Relaxed crystal structures

Li3Be2GeBi (P-4m2), no spin, relaxed in r2SCAN:
{"group": "P-4m2", "cell": {"a": 4.199, "c": 6.155}, "sites": [["Ge", "1a", 0, 0, 0], ["Bi", "1c", 0.5, 0.5, 0.5], ["Be", "2g", 0, 0.5, 0.2343], ["Li", "2g", 0, 0.5, 0.7568], ["Li", "1b", 0.5, 0.5, 0]]}

Li3Be2PbAs (P-4m2), no spin, relaxed in r2SCAN:
{"group": "P-4m2", "cell": {"a": 4.196, "c": 6.014}, "sites": [["Pb", "1a", 0, 0, 0], ["As", "1c", 0.5, 0.5, 0.5], ["Be", "2g", 0, 0.5, 0.2667], ["Li", "2g", 0, 0.5, 0.7131], ["Li", "1b", 0.5, 0.5, 0]]}
